Relaxed point defects in TaNFCl (C2/m)

Each is one defect in a periodic cell, named by the atoms that it adds and removes. Nearby atoms may have rearranged, and its site needn't be the most stable one. Unless it was free, the lattice is the bulk crystal's, which may come from another functional.

Ta in place of one N atom (Cl12F12N11Ta13, charge +8), loosely relaxed in r2SCAN+rVV10:
48
Lattice="1.9877 5.9402 7.5689 -1.9877 5.9402 -7.5689 -10.2459 0 0.0005" pbc="T T T"
Ta -10.507 5.937 -6.881
F -2.175 5.922 -6.53
Cl -9.837 5.934 -4.782
Cl -4.739 4.209 -4.359
Cl -4.747 7.686 -4.349
Cl -7.406 5.939 -2.867
Cl -2.196 3.503 -2.706
Cl -2.184 8.368 -2.724
F -4.832 1.439 -1.692
F -4.839 10.438 -1.7
F -9.857 3.864 -1.052
F -4.737 5.941 -1.124
F -9.864 8.02 -1.054
Ta -1.532 4.033 -0.67
Ta -6.876 5.94 -0.719
Ta -1.536 7.895 -0.669
Ta -6.762 2.206 -0.553
N -1.906 5.953 -0.636
Ta -6.765 9.671 -0.564
N -2.095 1.615 -0.099
N -6.811 4.04 -0.144
N -6.809 7.84 -0.144
N -2.074 10.204 -0.117
N -8.576 5.94 0.318
N -8.39 2.006 0.366
N -8.391 9.871 0.361
Ta -3.639 5.94 0.516
N -3.108 4.037 0.674
N -3.116 7.842 0.692
F -5.259 1.804 0.83
F -5.258 10.08 0.816
Ta -8.663 4.022 0.858
Ta -8.66 7.858 0.861
Ta -3.351 2.229 1.142
Ta -3.354 9.649 1.139
F -0.406 3.895 1.162
F -5.486 5.937 1.16
F -0.401 7.988 1.164
Cl -8.078 4.027 2.981
Cl -2.938 5.934 2.98
Cl -8.072 7.855 2.984
Cl -5.367 3.972 4.667
Cl -0.117 5.934 4.659
Cl -5.359 7.917 4.672
Ta -3.929 5.944 5.154
F -7.712 5.941 6.311
Ta 0.642 5.926 6.745
N -4.849 5.939 6.904

Ta in place of one N atom (Cl12F12N11Ta13, charge -2), loosely relaxed in r2SCAN+rVV10:
48
Lattice="1.9877 5.9402 7.5689 -1.9877 5.9402 -7.5689 -10.2459 0 0.0005" pbc="T T T"
Ta -10.404 5.937 -7.162
F -2.162 5.939 -6.525
Cl -9.869 5.938 -4.933
Cl -4.982 4.237 -4.678
Cl -4.99 7.651 -4.671
Cl -7.355 5.938 -2.827
Cl -2.218 3.977 -2.728
Cl -2.216 7.895 -2.733
F -4.58 2.112 -1.314
F -4.577 9.767 -1.319
F -9.878 3.982 -1.079
F -4.734 5.94 -1.122
F -9.876 7.889 -1.081
Ta -6.759 2.048 -0.563
Ta -6.819 5.937 -0.618
Ta -6.756 9.828 -0.562
Ta -1.687 3.906 -0.486
Ta -1.685 7.976 -0.491
N -1.713 9.94 -0.266
N -1.72 1.939 -0.248
N -6.822 4.006 -0.207
N -1.809 5.939 -0.215
N -6.821 7.869 -0.208
N -8.579 2.02 0.189
N -8.612 5.937 0.221
N -8.577 9.855 0.189
N -3.406 3.908 0.425
N -3.404 7.974 0.422
Ta -8.633 3.96 0.63
Ta -3.544 5.945 0.6
Ta -8.632 7.915 0.629
Ta -3.461 1.817 0.659
Ta -3.454 10.073 0.651
F -5.538 2.103 1.106
F -5.613 5.938 1.137
F -5.532 9.776 1.103
F -0.422 3.982 1.209
F -0.423 7.902 1.205
Cl -8.132 3.958 2.867
Cl -3.117 5.943 2.886
Cl -8.133 7.915 2.866
Cl -5.232 8.014 4.749
Cl -5.231 3.866 4.75
Cl -0.565 5.943 4.784
F -7.721 5.933 6.291
Ta -2.512 5.94 6.33
Ta 0.472 5.94 6.976
N -4.491 5.938 7.144

Ta in place of one N atom (Cl12F12N11Ta13, charge -4), loosely relaxed in r2SCAN+rVV10:
48
Lattice="1.9877 5.9402 7.5689 -1.9877 5.9402 -7.5689 -10.2459 0 0.0005" pbc="T T T"
Ta -10.455 5.939 -7.166
F -2.169 5.939 -6.45
Cl -9.875 5.94 -4.917
Cl -5.018 4.206 -4.703
Cl -5.019 7.673 -4.702
Cl -2.215 3.989 -2.791
Cl -7.335 5.94 -2.812
Cl -2.217 7.89 -2.791
F -4.613 2.144 -1.311
F -4.614 9.734 -1.311
F -4.731 5.937 -1.169
F -9.844 3.981 -1.109
F -9.844 7.893 -1.107
Ta -6.815 5.939 -0.582
Ta -6.763 2.038 -0.501
Ta -1.715 3.915 -0.526
Ta -1.715 7.964 -0.526
Ta -6.763 9.84 -0.501
N -1.569 1.984 -0.242
N -6.832 4.007 -0.187
N -1.656 5.94 -0.184
N -6.832 7.872 -0.187
N -1.57 9.895 -0.243
N -8.602 2.026 0.216
N -8.626 5.938 0.204
N -8.602 9.851 0.216
N -3.457 3.913 0.375
N -3.458 7.966 0.374
Ta -3.48 5.939 0.511
Ta -3.426 1.824 0.583
Ta -8.667 3.964 0.618
Ta -8.667 7.914 0.618
Ta -3.426 10.055 0.582
F -5.562 2.103 1.144
F -5.611 5.94 1.115
F -5.563 9.78 1.144
F -0.405 3.987 1.229
F -0.405 7.896 1.23
Cl -3.106 5.94 2.827
Cl -8.131 3.995 2.868
Cl -8.13 7.882 2.868
Cl -5.243 3.889 4.789
Cl -0.564 5.939 4.793
Cl -5.243 7.99 4.789
F -7.704 5.936 6.32
Ta -2.521 5.939 6.357
Ta 0.357 5.94 7.056
N -4.505 5.939 7.172

Ta in place of one N atom (Cl12F12N11Ta13, charge +3, atomic moments summing to 0.8 μB), loosely relaxed in r2SCAN+rVV10:
48
Lattice="1.9877 5.9402 7.5689 -1.9877 5.9402 -7.5689 -10.2459 0 0.0005" pbc="T T T"
Ta -10.615 5.939 -7.071
F -2.358 5.939 -6.52
Cl -9.973 5.939 -4.919
Cl -4.843 4.243 -4.662
Cl -4.843 7.635 -4.66
Cl -2.229 4.032 -2.652
Cl -7.24 5.939 -2.718
Cl -2.23 7.845 -2.653
F -4.655 1.874 -1.486
F -4.655 10.005 -1.487
F -9.896 4.05 -1.019
F -9.896 7.825 -1.019
F -4.636 5.936 -0.92
Ta -6.891 2.039 -0.772
Ta -6.891 9.84 -0.772
Ta -1.62 3.957 -0.483
Ta -6.706 5.939 -0.532
Ta -1.62 7.921 -0.484
N -1.851 1.938 -0.254
N -1.851 9.941 -0.256
N -6.825 3.947 -0.19
N -6.825 7.932 -0.19
N -1.826 5.939 -0.121
N -8.572 1.982 0.131
N -8.572 9.895 0.131
N -8.468 5.939 0.401
N -3.371 3.925 0.613
N -3.372 7.954 0.611
Ta -8.612 3.969 0.695
Ta -8.612 7.909 0.695
Ta -3.486 2.042 0.809
Ta -3.522 5.939 0.839
Ta -3.486 9.837 0.808
F -5.47 1.822 0.854
F -5.47 10.06 0.853
F -0.405 3.894 1.224
F -0.405 7.987 1.224
F -5.537 5.941 1.277
Cl -8.121 3.782 2.877
Cl -8.121 8.095 2.877
Cl -3.048 5.94 3.161
Cl -0.121 5.94 4.528
Cl -5.369 3.695 4.604
Cl -5.369 8.184 4.605
Ta -2.097 5.939 5.815
F -7.882 5.938 6.284
Ta 0.402 5.939 6.873
N -4.867 5.94 7.028

Ta in place of one N atom (Cl12F12N11Ta13, charge +5, atomic moments summing to 0.7 μB), loosely relaxed in r2SCAN+rVV10:
48
Lattice="1.9877 5.9402 7.5689 -1.9877 5.9402 -7.5689 -10.2459 0 0.0005" pbc="T T T"
Ta -10.949 5.938 -6.781
F -2.573 5.941 -6.321
Cl -10.205 5.937 -4.675
Cl -4.8 4.237 -4.466
Cl -4.799 7.643 -4.463
Cl -7.346 5.938 -2.787
Cl -2.169 3.929 -2.615
Cl -2.168 7.948 -2.616
F -4.624 1.947 -1.742
F -4.626 9.932 -1.745
F -9.854 3.916 -1.006
F -4.601 5.936 -1.02
F -9.853 7.958 -1.006
Ta -6.801 1.994 -0.863
Ta -6.802 9.884 -0.865
Ta -6.72 5.939 -0.636
Ta -1.575 3.924 -0.453
Ta -1.574 7.954 -0.454
N -6.835 3.917 -0.311
N -6.834 7.961 -0.312
N -1.958 1.917 -0.197
N -1.837 5.939 -0.236
N -1.957 9.962 -0.199
N -8.371 1.773 0.201
N -8.372 10.103 0.201
N -8.418 5.939 0.402
Ta -8.552 3.954 0.663
Ta -3.545 5.939 0.694
Ta -8.551 7.924 0.663
F -5.386 1.857 0.801
N -3.265 3.959 0.788
N -3.265 7.921 0.786
F -5.386 10.026 0.796
Ta -3.458 2.098 1.019
Ta -3.459 9.782 1.016
F -0.347 3.824 1.21
F -5.543 5.941 1.155
F -0.346 8.058 1.209
Cl -8.095 3.757 2.834
Cl -8.094 8.118 2.834
Cl -3.181 5.94 3.186
Cl -5.527 3.688 4.602
Cl -0.197 5.94 4.579
Cl -5.526 8.19 4.603
Ta -2.549 5.94 5.551
F -8.051 5.938 6.495
N -4.18 5.939 6.566
Ta 0.201 5.94 6.893

Ta in place of one N atom (Cl12F12N11Ta13, charge +7, atomic moments summing to 0.8 μB), loosely relaxed in r2SCAN+rVV10:
48
Lattice="1.9877 5.9402 7.5689 -1.9877 5.9402 -7.5689 -10.2459 0 0.0005" pbc="T T T"
Ta -10.491 5.941 -6.868
F -2.194 5.906 -6.546
Cl -9.807 5.949 -4.762
Cl -4.763 4.221 -4.418
Cl -4.794 7.686 -4.417
Cl -7.376 5.948 -2.795
Cl -2.218 3.552 -2.707
Cl -2.206 8.305 -2.74
F -4.67 1.368 -1.696
F -4.692 10.507 -1.669
F -9.868 3.939 -1.072
F -4.727 5.952 -1.058
F -9.885 7.983 -1.069
Ta -1.535 4.07 -0.665
Ta -1.547 7.934 -0.66
Ta -6.863 2.137 -0.59
Ta -6.862 5.941 -0.634
N -1.91 5.974 -0.58
Ta -6.847 9.738 -0.571
N -2.049 10.159 -0.159
N -2.095 1.585 -0.131
N -6.848 4.008 -0.128
N -6.837 7.871 -0.11
N -8.506 2.01 0.322
N -8.493 9.868 0.334
N -8.58 5.943 0.361
N -3.128 4.015 0.639
Ta -3.621 5.942 0.587
N -3.15 7.87 0.691
F -5.298 1.82 0.791
F -5.295 10.079 0.816
Ta -8.655 4.011 0.858
Ta -8.654 7.87 0.872
Ta -3.386 2.206 1.068
F -0.426 3.893 1.147
Ta -3.385 9.673 1.085
F -5.488 5.927 1.207
F -0.418 7.986 1.16
Cl -8.059 3.943 2.989
Cl -2.869 5.906 2.954
Cl -8.068 7.926 3.004
Cl -0.035 5.914 4.629
Cl -5.289 7.921 4.627
Cl -5.29 3.952 4.653
Ta -3.866 5.949 5.196
F -7.694 5.941 6.291
Ta 0.671 5.907 6.739
N -4.86 5.94 7.006

Ta in place of one N atom (Cl12F12N11Ta13, charge +9, atomic moments summing to 0.7 μB), loosely relaxed in r2SCAN+rVV10:
48
Lattice="1.9877 5.9402 7.5689 -1.9877 5.9402 -7.5689 -10.2459 0 0.0005" pbc="T T T"
Ta -10.522 5.991 -6.884
F -2.223 5.952 -6.616
Cl -9.876 6.091 -4.795
Cl -4.746 7.651 -4.481
Cl -4.562 4.156 -4.356
Cl -7.438 6.1 -2.876
Cl -2.17 8.31 -2.81
Cl -2.32 3.168 -2.436
F -4.876 1.427 -1.698
F -4.809 10.494 -1.601
F -9.815 4.024 -1.109
F -4.749 5.99 -1.056
F -9.869 8.116 -1.077
Ta -6.825 2.248 -0.671
Ta -1.458 4.216 -0.656
Ta -6.886 6.002 -0.742
N -1.949 6.03 -0.679
Ta -1.519 7.997 -0.728
Ta -6.708 9.695 -0.443
N -6.834 4.083 -0.222
N -1.98 10.05 -0.17
N -2.273 1.325 -0.111
N -6.767 7.862 -0.048
N -8.439 2.052 0.278
N -8.566 5.99 0.339
N -8.357 9.905 0.447
N -3.035 4.034 0.645
Ta -3.654 5.958 0.592
N -3.118 7.845 0.739
F -5.365 1.925 0.812
Ta -8.621 4.06 0.839
Ta -8.656 7.896 0.93
F -5.191 10.137 0.919
Ta -3.452 2.247 1.082
F -0.392 3.921 1.119
F -0.397 7.94 1.145
F -5.465 5.869 1.239
Ta -3.289 9.645 1.184
Cl -7.97 3.993 2.945
Cl -2.942 5.86 3.014
Cl -8.139 7.858 3.064
Cl -0.109 5.723 4.579
Cl -5.387 7.855 4.571
Cl -5.331 3.886 4.775
Ta -3.98 5.903 5.176
F -7.683 5.866 6.253
Ta 0.675 5.761 6.643
N -4.892 5.975 6.912

Ta in place of one N atom (Cl12F12N11Ta13, charge -1, atomic moments summing to 0.7 μB), loosely relaxed in r2SCAN+rVV10:
48
Lattice="1.9877 5.9402 7.5689 -1.9877 5.9402 -7.5689 -10.2459 0 0.0005" pbc="T T T"
Ta -10.396 5.938 -7.159
F -2.186 5.939 -6.521
Cl -9.884 5.938 -4.939
Cl -4.949 4.241 -4.679
Cl -4.952 7.648 -4.672
Cl -7.356 5.938 -2.861
Cl -2.213 3.921 -2.726
Cl -2.212 7.954 -2.729
F -4.554 2.097 -1.287
F -4.553 9.78 -1.292
F -9.893 3.978 -1.091
F -4.739 5.939 -1.14
F -9.893 7.895 -1.092
Ta -6.83 5.938 -0.657
Ta -6.761 2.05 -0.574
Ta -6.761 9.827 -0.575
Ta -1.669 3.926 -0.499
Ta -1.669 7.956 -0.502
N -1.832 5.94 -0.263
N -1.736 1.94 -0.199
N -6.825 4.007 -0.234
N -6.826 7.869 -0.235
N -1.733 9.939 -0.206
N -8.581 2.016 0.17
N -8.615 5.938 0.202
N -8.581 9.859 0.17
N -3.411 3.918 0.429
N -3.41 7.962 0.427
Ta -8.629 3.962 0.62
Ta -3.576 5.943 0.596
Ta -8.629 7.913 0.619
Ta -3.485 1.908 0.697
Ta -3.485 9.977 0.691
F -5.547 2.138 1.119
F -5.613 5.939 1.114
F -5.545 9.74 1.117
F -0.427 3.999 1.192
F -0.427 7.884 1.191
Cl -8.121 3.947 2.846
Cl -8.121 7.928 2.846
Cl -3.091 5.942 2.867
Cl -5.188 3.894 4.733
Cl -5.186 7.985 4.734
Cl -0.574 5.942 4.832
F -7.776 5.936 6.281
Ta -2.482 5.938 6.444
Ta 0.484 5.94 7.001
N -4.489 5.938 7.174

Ta in place of one N atom (Cl12F12N11Ta13, charge -3, atomic moments summing to 0.7 μB), loosely relaxed in r2SCAN+rVV10:
48
Lattice="1.9877 5.9402 7.5689 -1.9877 5.9402 -7.5689 -10.2459 0 0.0005" pbc="T T T"
Ta -10.46 5.939 -7.158
F -2.205 5.939 -6.43
Cl -9.901 5.939 -4.917
Cl -4.987 4.197 -4.715
Cl -4.987 7.68 -4.715
Cl -2.214 3.964 -2.797
Cl -7.323 5.94 -2.833
Cl -2.215 7.915 -2.797
F -4.592 2.119 -1.295
F -4.592 9.758 -1.295
F -4.728 5.938 -1.184
F -9.86 3.98 -1.119
F -9.861 7.896 -1.119
Ta -6.814 5.939 -0.606
Ta -6.776 2.038 -0.511
Ta -1.7 3.936 -0.546
Ta -1.701 7.943 -0.546
Ta -6.776 9.841 -0.512
N -1.586 1.992 -0.205
N -6.834 4.005 -0.205
N -1.645 5.94 -0.21
N -6.835 7.874 -0.206
N -1.588 9.887 -0.204
N -8.609 2.024 0.201
N -8.625 5.939 0.189
N -8.609 9.853 0.2
N -3.466 3.925 0.36
N -3.467 7.954 0.36
Ta -3.491 5.939 0.504
Ta -3.445 1.912 0.605
Ta -8.666 3.969 0.614
Ta -8.667 7.909 0.614
Ta -3.446 9.966 0.605
F -5.557 2.131 1.143
F -5.595 5.941 1.093
F -5.558 9.751 1.143
F -0.409 3.997 1.213
F -0.409 7.885 1.213
Cl -3.076 5.939 2.81
Cl -8.127 3.988 2.856
Cl -8.127 7.89 2.855
Cl -5.207 3.914 4.775
Cl -5.206 7.965 4.776
Cl -0.571 5.939 4.859
F -7.769 5.937 6.34
Ta -2.492 5.939 6.463
Ta 0.359 5.94 7.102
N -4.512 5.939 7.211

F in place of one N atom (Cl24F25N23Ta24, charge +2), loosely relaxed in r2SCAN+rVV10:
96
Lattice="-8.2582 5.9402 7.5694 -7.1106 -7.9203 -7.5686 7.1106 -7.9203 7.5686" pbc="T T T"
Cl -4.947 -7.902 -4.789
Cl -7.298 -5.89 -2.815
F -4.72 -1.983 -1.29
F -4.713 -9.895 -1.169
F -4.739 -5.878 -1.152
F -9.841 -3.938 -1.112
Ta -6.564 -1.982 -0.773
Ta -11.926 -3.956 -0.676
Ta -1.605 -3.958 -0.652
Ta -1.631 -11.879 -0.639
Ta -1.63 -7.921 -0.625
Ta -6.7 -5.951 -0.639
N -1.743 -13.869 -0.296
N -1.747 -9.9 -0.265
N -6.863 -7.895 -0.322
N -1.732 -5.932 -0.271
N -7.031 -3.856 -0.312
N -12.014 -1.98 -0.333
N -1.69 -1.978 -0.26
N -3.418 -11.894 0.249
N -3.39 -3.933 0.246
F -8.67 -1.982 0.244
N -3.414 -7.906 0.264
N -8.493 -5.962 0.354
Ta -3.494 -9.901 0.623
Ta -3.464 -5.924 0.635
Ta -8.722 -4.128 0.639
Ta -13.774 -1.979 0.586
Ta -8.625 -7.978 0.65
Ta -3.389 -1.981 0.701
F -5.476 -1.984 1.013
F -0.424 -11.891 1.107
F -5.558 -9.905 1.07
F -0.414 -7.923 1.113
F -5.546 -5.842 1.093
F -0.405 -3.97 1.11
F -10.693 -3.862 1.118
F -0.424 0.023 1.087
Cl 2.139 -11.908 2.818
Cl -2.969 -9.909 2.822
Cl -8.049 -8.002 2.829
Cl 2.135 -7.916 2.818
Cl -2.925 -5.916 2.827
Cl 2.158 -3.951 2.83
Cl -8.111 -3.845 2.802
Cl -8.116 -0.117 2.8
Cl -2.914 1.967 2.812
Cl -2.847 -1.97 2.879
Cl -5.294 -11.937 4.687
Cl -0.198 -9.905 4.674
Cl -5.294 -7.872 4.677
Cl -0.196 -6.004 4.748
Cl -10.415 -5.93 4.726
Cl -5.292 -3.965 4.736
Cl -10.439 -1.985 4.747
Cl -0.122 -1.97 4.681
Cl -5.28 0.005 4.733
Cl -10.408 1.994 4.718
F -7.879 -9.906 6.39
F 2.363 -6.003 6.407
F -7.866 -5.913 6.43
F -7.859 -1.975 6.436
F -7.845 1.961 6.428
F -2.731 -7.949 6.453
F -2.706 -3.994 6.463
F -2.7 0.032 6.465
Ta -4.819 -7.925 6.885
Ta 5.476 -7.922 6.89
Ta 0.404 -5.933 6.923
Ta -4.765 -3.965 6.936
Ta 0.402 -1.98 6.872
Ta -4.76 0.006 6.934
N 0.243 -3.987 7.236
N 0.078 -8.027 7.255
N -4.852 -5.95 7.315
N -4.846 -1.98 7.309
N -4.844 1.989 7.322
N -6.566 -7.917 7.772
N 3.708 -7.946 7.809
N -6.526 -3.962 7.817
N -1.381 -1.981 7.782
N -6.522 0.003 7.813
N -6.56 3.957 7.789
N -1.385 -5.921 7.92
Ta -1.614 -7.754 8.205
Ta 3.64 -5.951 8.193
Ta -6.637 -5.938 8.179
Ta -1.516 -3.904 8.214
Ta -6.629 -1.978 8.175
Ta -6.626 1.976 8.195
F -3.587 -8.012 8.681
F 1.562 -6.032 8.655
F -3.511 -3.963 8.71
F -3.51 -0.004 8.711
Cl -0.928 -3.882 10.389
Cl -3.357 -2.002 12.271
